Relaxed structures: amorphous Y0.9In0.1O1.5 on 4H-SiC

The learned potential PET-MAD made the insulator by melting and quenching. DFT then relaxed each cell, the stacks only partly.

A periodic stack with two interfaces, and hydrogen caps where the channel is cut (C120H24In4O69Si120Y34), relaxed in r2SCAN:
371
Lattice="9.2284 5.328 0 -9.2284 5.328 0 0 0 45.2403" pbc="T T T"
Si -1.549 2.601 0.012
Si 1.472 2.668 0.021
Si 0.009 5.311 -0.003
Si 4.598 7.988 0.355
C 3.047 1.774 0.609
C -1.543 4.411 0.605
C 4.581 4.415 0.604
C -4.611 4.453 0.597
C 7.678 4.464 0.585
C -3.088 7.099 0.551
C -0.028 7.111 0.574
C 3.042 7.1 0.593
C 1.54 9.754 0.611
C -0.021 1.744 0.653
C 1.53 4.442 0.657
C 6.123 7.083 0.671
Si -0.001 1.768 2.515
Si 3.067 1.778 2.497
Si -4.611 4.449 2.538
Si -1.533 4.437 2.496
Si 1.54 4.436 2.516
Si 4.606 4.425 2.497
Si 7.69 4.441 2.484
Si -3.073 7.105 2.474
Si -0.009 7.11 2.48
Si 3.064 7.099 2.537
Si 1.532 9.767 2.495
Si 6.154 7.096 2.563
C -1.538 0.888 3.142
C 1.538 0.888 3.142
C -6.152 3.552 3.142
C -3.076 3.552 3.142
C 0 3.552 3.142
C 3.076 3.552 3.142
C 6.152 3.552 3.142
C -4.614 6.216 3.142
C -1.538 6.216 3.142
C 1.538 6.216 3.142
C 4.614 6.216 3.142
C 0 8.88 3.142
Si -1.538 0.888 5.036
Si 1.538 0.888 5.036
Si -6.152 3.552 5.036
Si -3.076 3.552 5.036
Si 0 3.552 5.036
Si 3.076 3.552 5.036
Si 6.152 3.552 5.036
Si -4.614 6.216 5.036
Si -1.538 6.216 5.036
Si 1.538 6.216 5.036
Si 4.614 6.216 5.036
Si 0 8.88 5.036
C -3.076 1.776 5.666
C 0 1.776 5.666
C 3.076 1.776 5.666
C -7.69 4.44 5.666
C -4.614 4.44 5.666
C -1.538 4.44 5.666
C 1.538 4.44 5.666
C 4.614 4.44 5.666
C 7.69 4.44 5.666
C -3.076 7.104 5.666
C 0 7.104 5.666
C 3.076 7.104 5.666
Si -3.076 1.776 7.554
Si 0 1.776 7.554
Si 3.076 1.776 7.554
Si -7.69 4.44 7.554
Si -4.614 4.44 7.554
Si -1.538 4.44 7.554
Si 1.538 4.44 7.554
Si 4.614 4.44 7.554
Si 7.69 4.44 7.554
Si -3.076 7.104 7.554
Si 0 7.104 7.554
Si 3.076 7.104 7.554
C 0 0 8.178
C -4.614 2.664 8.178
C -1.538 2.664 8.178
C 1.538 2.664 8.178
C 4.614 2.664 8.178
C -6.152 5.328 8.178
C -3.076 5.328 8.178
C 0 5.328 8.178
C 3.076 5.328 8.178
C 6.152 5.328 8.178
C -1.538 7.992 8.178
C 1.538 7.992 8.178
Si 0 0 10.071
Si -4.614 2.664 10.071
Si -1.538 2.664 10.071
Si 1.538 2.664 10.071
Si 4.614 2.664 10.071
Si -6.152 5.328 10.071
Si -3.076 5.328 10.071
Si 0 5.328 10.071
Si 3.076 5.328 10.071
Si 6.152 5.328 10.071
Si -1.538 7.992 10.071
Si 1.538 7.992 10.071
C -3.076 1.776 10.702
C 0 1.776 10.702
C 3.076 1.776 10.702
C -7.69 4.44 10.702
C -4.614 4.44 10.702
C -1.538 4.44 10.702
C 1.538 4.44 10.702
C 4.614 4.44 10.702
C 7.69 4.44 10.702
C -3.076 7.104 10.702
C 0 7.104 10.702
C 3.076 7.104 10.702
H -3.076 1.776 11.772
H 0 1.776 11.772
H 3.076 1.776 11.772
H -7.69 4.44 11.772
H -4.614 4.44 11.772
H -1.538 4.44 11.772
H 1.538 4.44 11.772
H 4.614 4.44 11.772
H 7.69 4.44 11.772
H -3.076 7.104 11.772
H 0 7.104 11.772
H 3.076 7.104 11.772
H -3.076 1.776 15.632
H 0 1.776 15.632
H 3.076 1.776 15.632
H -7.69 4.44 15.632
H -4.614 4.44 15.632
H -1.538 4.44 15.632
H 1.538 4.44 15.632
H 4.614 4.44 15.632
H 7.69 4.44 15.632
H -3.076 7.104 15.632
H 0 7.104 15.632
H 3.076 7.104 15.632
C -3.076 1.776 16.702
C 0 1.776 16.702
C 3.076 1.776 16.702
C -7.69 4.44 16.702
C -4.614 4.44 16.702
C -1.538 4.44 16.702
C 1.538 4.44 16.702
C 4.614 4.44 16.702
C 7.69 4.44 16.702
C -3.076 7.104 16.702
C 0 7.104 16.702
C 3.076 7.104 16.702
Si 0 0 17.333
Si -4.614 2.664 17.333
Si -1.538 2.664 17.333
Si 1.538 2.664 17.333
Si 4.614 2.664 17.333
Si -6.152 5.328 17.333
Si -3.076 5.328 17.333
Si 0 5.328 17.333
Si 3.076 5.328 17.333
Si 6.152 5.328 17.333
Si -1.538 7.992 17.333
Si 1.538 7.992 17.333
C 0 0 19.227
C -4.614 2.664 19.227
C -1.538 2.664 19.227
C 1.538 2.664 19.227
C 4.614 2.664 19.227
C -6.152 5.328 19.227
C -3.076 5.328 19.227
C 0 5.328 19.227
C 3.076 5.328 19.227
C 6.152 5.328 19.227
C -1.538 7.992 19.227
C 1.538 7.992 19.227
Si -3.076 1.776 19.85
Si 0 1.776 19.85
Si 3.076 1.776 19.85
Si -7.69 4.44 19.85
Si -4.614 4.44 19.85
Si -1.538 4.44 19.85
Si 1.538 4.44 19.85
Si 4.614 4.44 19.85
Si 7.69 4.44 19.85
Si -3.076 7.104 19.85
Si 0 7.104 19.85
Si 3.076 7.104 19.85
C -3.076 1.776 21.738
C 0 1.776 21.738
C 3.076 1.776 21.738
C -7.69 4.44 21.738
C -4.614 4.44 21.738
C -1.538 4.44 21.738
C 1.538 4.44 21.738
C 4.614 4.44 21.738
C 7.69 4.44 21.738
C -3.076 7.104 21.738
C 0 7.104 21.738
C 3.076 7.104 21.738
Si -1.538 0.888 22.369
Si 1.538 0.888 22.369
Si -6.152 3.552 22.369
Si -3.076 3.552 22.369
Si 0 3.552 22.369
Si 3.076 3.552 22.369
Si 6.152 3.552 22.369
Si -4.614 6.216 22.369
Si -1.538 6.216 22.369
Si 1.538 6.216 22.369
Si 4.614 6.216 22.369
Si 0 8.88 22.369
C -1.538 0.888 24.262
C 1.538 0.888 24.262
C -6.152 3.552 24.262
C -3.076 3.552 24.262
C 0 3.552 24.262
C 3.076 3.552 24.262
C 6.152 3.552 24.262
C -4.614 6.216 24.262
C -1.538 6.216 24.262
C 1.538 6.216 24.262
C 4.614 6.216 24.262
C 0 8.88 24.262
Si -7.675 4.443 24.843
Si 0.001 1.787 24.854
Si -4.608 4.44 24.942
Si -1.546 4.441 24.912
Si 1.543 4.441 24.888
Si 4.61 4.437 24.913
Si 7.683 4.436 24.86
Si -6.133 7.107 24.905
Si -3.068 7.097 24.934
Si 0.004 7.09 24.9
Si 3.086 7.096 24.898
Si 6.141 7.107 24.916
C 1.54 4.432 26.747
C -7.654 4.465 26.75
C 0.013 1.796 26.782
C -1.542 4.434 26.796
C 4.617 4.429 26.795
C 7.697 4.445 26.801
C -6.105 7.109 26.783
C 0.033 7.091 26.788
C 3.101 7.094 26.768
C 6.145 7.101 26.81
C -4.605 4.438 26.868
C -3.034 7.106 26.851
Si -9.202 5.34 27.023
Si 1.586 8.001 27.341
Si -1.557 2.665 27.433
Si 1.6 2.676 27.374
Si 0.013 5.287 27.414
Si 3.061 5.31 27.429
Si 6.122 5.33 27.444
Si -1.469 7.99 27.446
Si -3.051 5.321 27.527
Si -6.126 5.368 27.478
Si -4.575 7.999 27.489
Si 4.602 7.972 27.499
O 1.666 8.186 28.927
O 1.632 2.656 28.977
O 0.013 5.229 29.049
O 3 5.294 29.035
O -1.528 2.648 29.05
O 6.122 5.26 29.058
O -6.211 5.429 29.108
O -4.523 7.94 29.132
O -1.31 8.101 29.078
O -3.011 5.308 29.18
O 4.577 7.914 29.161
Y 0.539 6.967 30.293
Y 0.166 3.336 30.456
Y 7.85 5.15 30.529
Y -2.791 7.228 30.524
Y 3.043 1.94 30.568
Y -3.06 3.416 30.593
Y 4.36 5.952 30.55
Y -6.596 3.921 30.715
O 0.094 1.247 30.973
O 0.444 9.051 31.223
O 6.328 6.665 31.37
O 2.481 7.039 31.379
O -1.016 6.6 31.835
O -2.372 9.029 31.829
O 1.77 3.142 31.926
O -4.714 3.699 32.002
O -4.368 7.046 31.968
O -1.389 3.61 32.06
O -6.674 5.701 32.055
O 4.394 5.451 32.802
Y 0.866 1.303 33.017
Y -0.315 8.514 33.183
Y 5.395 3.51 33.432
Y -4.984 5.393 33.444
Y -1 5.111 33.498
Y 2.828 7 33.497
Y 6.275 6.604 33.581
O 8.286 5.404 33.716
O 1.927 9.096 34.042
O 0.757 6.504 34.142
O -2.993 5.105 34.455
O -4.636 7.291 34.679
O -1.823 8.237 34.78
O 4.561 7.563 34.872
O 1.332 1.764 35.197
O 5.681 4.966 35.212
O -0.683 4.43 35.571
O -1.937 1.838 35.73
Y 7.758 4.906 35.986
Y 3.153 2.493 36.13
Y -3.313 3.582 36.092
O 2.662 4.629 36.134
Y -2.771 6.779 36.092
In 2.231 9.29 36.082
O -5.284 5.045 36.322
Y 0.788 5.885 36.34
Y -0.059 2.66 36.617
Y 4.311 5.997 36.554
O 2.396 7.376 36.97
O 0.581 9.948 37.153
O -0.874 6.95 37.427
O -4.296 7.55 37.471
O -2.876 5.001 37.685
O 5.159 7.638 37.999
O 0.379 4.408 38.107
O -2.021 9.474 38.059
O 2.276 2.202 38.221
O -0.697 1.555 38.409
Y -4.782 5.637 38.541
Y -0.067 8.519 38.693
O 3.959 5.165 38.79
Y 5.538 3.522 39.143
In 2.14 4.167 39.089
O -6.54 4.314 39.193
Y -1.287 5.507 39.227
Y 3.145 7.504 39.228
Y 1.113 0.672 39.26
In -2.451 2.04 39.312
O 1.071 6.777 39.652
O -3.44 6.668 39.958
O -1.852 3.718 40.327
O 0.063 9.773 40.662
O 6.362 6.317 40.981
O -6.967 6.409 41.066
O 2.474 4.305 41.158
O 5.857 3.758 41.305
O -1.009 6.125 41.363
O 3.231 7.33 41.385
Y 4.505 5.562 41.948
Y 1.254 6.286 42.017
Y -7.327 4.415 42.124
Y -2.94 7.081 42.116
Y 7.644 4.945 42.181
In 2.766 2.55 42.361
Y -1.44 4.104 42.408
O -2.994 5.267 43.528
O -4.697 7.905 43.517
O 1.492 7.99 43.527
O -1.63 8.209 43.512
O 0.15 10.561 43.543
O -6.105 5.33 43.591
O 0.054 5.253 43.616
O 2.991 5.377 43.583
O 5.978 5.425 43.624
O -1.664 2.429 43.66
O 1.277 2.696 43.663
Si -1.558 8.036 45.14
Si 4.572 2.64 45.182
Si -9.203 5.322 45.179
Si -6.174 5.336 45.203
Si -3.049 5.312 45.176
Si 3.043 5.301 45.203
Si 6.097 5.316 45.235
Si 1.495 8.002 45.166

A periodic stack with two interfaces, and hydrogen caps where the channel is cut (C120H24In4O69Si120Y34), relaxed in r2SCAN:
371
Lattice="9.2284 5.328 0 -9.2284 5.328 0 0 0 46.3264" pbc="T T T"
Si -1.526 2.683 0.024
Si 4.63 2.685 0.011
Si -6.134 5.321 0.02
Si -0.008 5.314 0.032
Si 3.043 5.348 0.04
Si 1.586 8.037 0.028
Si 1.518 2.663 0.055
C -3.077 1.781 0.581
C -0.009 1.77 0.63
C -4.602 4.436 0.612
C -7.696 4.474 0.616
C -1.546 4.45 0.637
C 4.603 4.456 0.607
C 7.685 4.469 0.57
C -6.139 7.111 0.61
C -3.055 7.115 0.588
C 0.041 7.11 0.616
C 3.096 7.118 0.642
C 1.53 4.439 0.661
Si -0.004 1.769 2.51
Si -7.696 4.448 2.504
Si -4.61 4.435 2.502
Si -1.542 4.442 2.516
Si 1.535 4.439 2.53
Si 4.615 4.443 2.507
Si 7.689 4.45 2.481
Si -6.149 7.103 2.511
Si -3.072 7.104 2.493
Si 0.009 7.104 2.509
Si 3.083 7.108 2.518
Si 6.15 7.102 2.492
C -1.538 0.888 3.142
C 1.538 0.888 3.142
C -6.152 3.552 3.142
C -3.076 3.552 3.142
C 0 3.552 3.142
C 3.076 3.552 3.142
C 6.152 3.552 3.142
C -4.614 6.216 3.142
C -1.538 6.216 3.142
C 1.538 6.216 3.142
C 4.614 6.216 3.142
C 0 8.88 3.142
Si -1.538 0.888 5.036
Si 1.538 0.888 5.036
Si -6.152 3.552 5.036
Si -3.076 3.552 5.036
Si 0 3.552 5.036
Si 3.076 3.552 5.036
Si 6.152 3.552 5.036
Si -4.614 6.216 5.036
Si -1.538 6.216 5.036
Si 1.538 6.216 5.036
Si 4.614 6.216 5.036
Si 0 8.88 5.036
C -3.076 1.776 5.666
C 0 1.776 5.666
C 3.076 1.776 5.666
C -7.69 4.44 5.666
C -4.614 4.44 5.666
C -1.538 4.44 5.666
C 1.538 4.44 5.666
C 4.614 4.44 5.666
C 7.69 4.44 5.666
C -3.076 7.104 5.666
C 0 7.104 5.666
C 3.076 7.104 5.666
Si -3.076 1.776 7.554
Si 0 1.776 7.554
Si 3.076 1.776 7.554
Si -7.69 4.44 7.554
Si -4.614 4.44 7.554
Si -1.538 4.44 7.554
Si 1.538 4.44 7.554
Si 4.614 4.44 7.554
Si 7.69 4.44 7.554
Si -3.076 7.104 7.554
Si 0 7.104 7.554
Si 3.076 7.104 7.554
C 0 0 8.178
C -4.614 2.664 8.178
C -1.538 2.664 8.178
C 1.538 2.664 8.178
C 4.614 2.664 8.178
C -6.152 5.328 8.178
C -3.076 5.328 8.178
C 0 5.328 8.178
C 3.076 5.328 8.178
C 6.152 5.328 8.178
C -1.538 7.992 8.178
C 1.538 7.992 8.178
Si 0 0 10.071
Si -4.614 2.664 10.071
Si -1.538 2.664 10.071
Si 1.538 2.664 10.071
Si 4.614 2.664 10.071
Si -6.152 5.328 10.071
Si -3.076 5.328 10.071
Si 0 5.328 10.071
Si 3.076 5.328 10.071
Si 6.152 5.328 10.071
Si -1.538 7.992 10.071
Si 1.538 7.992 10.071
C -3.076 1.776 10.702
C 0 1.776 10.702
C 3.076 1.776 10.702
C -7.69 4.44 10.702
C -4.614 4.44 10.702
C -1.538 4.44 10.702
C 1.538 4.44 10.702
C 4.614 4.44 10.702
C 7.69 4.44 10.702
C -3.076 7.104 10.702
C 0 7.104 10.702
C 3.076 7.104 10.702
H -3.076 1.776 11.772
H 0 1.776 11.772
H 3.076 1.776 11.772
H -7.69 4.44 11.772
H -4.614 4.44 11.772
H -1.538 4.44 11.772
H 1.538 4.44 11.772
H 4.614 4.44 11.772
H 7.69 4.44 11.772
H -3.076 7.104 11.772
H 0 7.104 11.772
H 3.076 7.104 11.772
H -3.076 1.776 15.632
H 0 1.776 15.632
H 3.076 1.776 15.632
H -7.69 4.44 15.632
H -4.614 4.44 15.632
H -1.538 4.44 15.632
H 1.538 4.44 15.632
H 4.614 4.44 15.632
H 7.69 4.44 15.632
H -3.076 7.104 15.632
H 0 7.104 15.632
H 3.076 7.104 15.632
C -3.076 1.776 16.702
C 0 1.776 16.702
C 3.076 1.776 16.702
C -7.69 4.44 16.702
C -4.614 4.44 16.702
C -1.538 4.44 16.702
C 1.538 4.44 16.702
C 4.614 4.44 16.702
C 7.69 4.44 16.702
C -3.076 7.104 16.702
C 0 7.104 16.702
C 3.076 7.104 16.702
Si 0 0 17.333
Si -4.614 2.664 17.333
Si -1.538 2.664 17.333
Si 1.538 2.664 17.333
Si 4.614 2.664 17.333
Si -6.152 5.328 17.333
Si -3.076 5.328 17.333
Si 0 5.328 17.333
Si 3.076 5.328 17.333
Si 6.152 5.328 17.333
Si -1.538 7.992 17.333
Si 1.538 7.992 17.333
C 0 0 19.227
C -4.614 2.664 19.227
C -1.538 2.664 19.227
C 1.538 2.664 19.227
C 4.614 2.664 19.227
C -6.152 5.328 19.227
C -3.076 5.328 19.227
C 0 5.328 19.227
C 3.076 5.328 19.227
C 6.152 5.328 19.227
C -1.538 7.992 19.227
C 1.538 7.992 19.227
Si -3.076 1.776 19.85
Si 0 1.776 19.85
Si 3.076 1.776 19.85
Si -7.69 4.44 19.85
Si -4.614 4.44 19.85
Si -1.538 4.44 19.85
Si 1.538 4.44 19.85
Si 4.614 4.44 19.85
Si 7.69 4.44 19.85
Si -3.076 7.104 19.85
Si 0 7.104 19.85
Si 3.076 7.104 19.85
C -3.076 1.776 21.738
C 0 1.776 21.738
C 3.076 1.776 21.738
C -7.69 4.44 21.738
C -4.614 4.44 21.738
C -1.538 4.44 21.738
C 1.538 4.44 21.738
C 4.614 4.44 21.738
C 7.69 4.44 21.738
C -3.076 7.104 21.738
C 0 7.104 21.738
C 3.076 7.104 21.738
Si -1.538 0.888 22.368
Si 1.538 0.888 22.368
Si -6.152 3.552 22.368
Si -3.076 3.552 22.368
Si 0 3.552 22.368
Si 3.076 3.552 22.368
Si 6.152 3.552 22.368
Si -4.614 6.216 22.368
Si -1.538 6.216 22.368
Si 1.538 6.216 22.368
Si 4.614 6.216 22.368
Si 0 8.88 22.368
C -1.538 0.888 24.262
C 1.538 0.888 24.262
C -6.152 3.552 24.262
C -3.076 3.552 24.262
C 0 3.552 24.262
C 3.076 3.552 24.262
C 6.152 3.552 24.262
C -4.614 6.216 24.262
C -1.538 6.216 24.262
C 1.538 6.216 24.262
C 4.614 6.216 24.262
C 0 8.88 24.262
Si -7.684 4.442 24.84
Si 3.087 7.104 24.847
Si -3.079 1.778 24.922
Si -0.013 1.772 24.906
Si -1.543 4.428 24.923
Si 1.539 4.43 24.899
Si 4.622 4.429 24.91
Si 7.672 4.446 24.905
Si -4.602 4.451 24.916
Si -6.152 7.096 24.893
Si -3.079 7.102 24.911
Si -0.017 7.097 24.871
C 1.546 9.744 26.75
C -0.025 1.742 26.799
C -1.547 4.411 26.822
C 1.545 4.424 26.787
C 4.627 4.409 26.8
C -4.602 4.467 26.807
C 7.658 4.451 26.794
C -6.182 7.064 26.771
C -3.083 7.093 26.788
C -0.044 7.086 26.841
C 3.087 7.106 26.755
C 6.117 7.105 26.817
Si 1.528 7.954 27.033
Si 1.52 2.623 27.388
Si -6.147 5.307 27.437
Si -0.007 5.264 27.435
Si 3.109 5.325 27.381
Si -4.651 7.932 27.41
Si -0.013 10.6 27.375
Si -1.57 2.631 27.491
Si -4.624 2.715 27.456
Si -3.052 5.34 27.51
Si 6.125 5.349 27.499
Si -1.612 8.034 27.463
O 1.463 2.61 29.019
O 3.202 5.459 28.971
O -4.74 7.771 29.031
O 0.138 10.403 28.983
O -1.611 2.501 29.123
O -4.705 2.82 29.065
O -6.234 5.208 29.082
O 0.016 5.233 29.065
O -2.967 5.419 29.141
O -1.715 8.113 29.088
O 6.092 5.398 29.161
Y 1.834 4.404 30.167
In 1.611 9.286 30.157
Y 0.008 1.443 30.402
Y 5.523 3.605 30.393
Y -1.122 6.529 30.478
Y 5.768 7.305 30.584
O 1.036 7.358 30.599
Y -4.611 5.427 30.731
O 3.684 4.149 31.422
O -8.421 5.192 31.645
O -3.001 7.175 31.596
O 0.911 3.07 31.696
O -6.057 3.774 31.683
O -1.668 1.694 31.801
O -3.189 4.087 31.868
In -1.107 3.66 32.2
Y 2.439 7.021 32.327
O -0.33 5.592 32.388
O -5.551 6.362 32.638
O 4.647 6.898 32.657
Y 2.76 2.98 33.081
Y -7.189 4.949 33.313
O 2.467 5.214 33.676
Y -3.432 6.761 33.797
Y -3.648 3.218 33.945
O 1.735 8.135 34.013
O 4.747 3.217 34.258
O -1.489 3.596 34.299
Y 4.601 5.344 34.308
Y 0.461 4.83 34.476
O 1.139 2.706 34.621
O 0.125 10.376 34.698
O -4.31 5.045 34.955
In -0.04 8.352 35.053
O 6.211 6.74 35.16
O -1.639 7.069 35.244
Y -0.689 1.617 35.265
O 3.896 5.514 36.345
O 0.706 5.637 36.368
O 4.03 8.238 37.091
O 0.365 8.312 37.115
Y -4.778 5.062 37.193
Y 5.645 6.7 37.322
Y 2.244 6.866 37.349
O -1.183 1.166 37.429
Y -1.019 6.294 37.563
Y 3.975 3.79 37.73
O -5.663 6.978 37.731
Y -1.05 9.685 38.082
O -2.732 5.007 38.2
O 5.955 4.594 38.256
O 3.343 5.843 38.952
O 0.657 6.149 39.056
O -1.734 7.773 39.115
O -3.026 2.273 39.389
O -5.383 4.821 39.446
O 1.056 2.677 39.69
Y -0.863 1.769 39.833
O 3.788 3.415 39.866
In -3.532 4.226 39.984
Y -6.338 6.734 39.986
O -0.49 10.302 40.058
Y 1.826 4.63 40.403
Y 5.981 3.51 40.49
Y 4.436 6.767 40.559
Y -0.158 7.362 40.691
O 5.655 5.41 41.704
O -4.165 3.282 41.819
O 0.022 5.432 41.827
O -1.657 8.358 41.946
O -7.077 5.619 42.016
O 3 6.125 42.008
O -4.426 7.561 42.031
O -1.006 1.865 42.065
O 1.206 8.331 42.117
O 2.154 3.555 42.386
Y -0.101 10.139 42.508
Y -6.091 3.754 43.17
Y 4.204 4.557 43.214
Y 0.058 3.487 43.274
Y 2.936 1.73 43.407
Y -2.926 1.877 43.357
Y 1.324 6.435 43.473
Y -2.771 7.102 43.501
O 0.01 0.044 44.578
O -4.616 2.681 44.61
O -3.064 5.331 44.64
O 5.953 5.382 44.589
O 1.469 2.638 44.749
O -1.504 2.727 44.702
O 4.642 2.729 44.657
O 0.008 5.219 44.712
O -6.079 5.304 44.698
O 2.926 5.395 44.727
O -1.34 8.021 44.703
O 1.761 8.122 44.723
Si -0.002 0.018 46.212
Si -4.615 2.672 46.274
Si -3.071 5.319 46.269
Si 6.127 5.334 46.255
Si -1.479 8.017 46.318
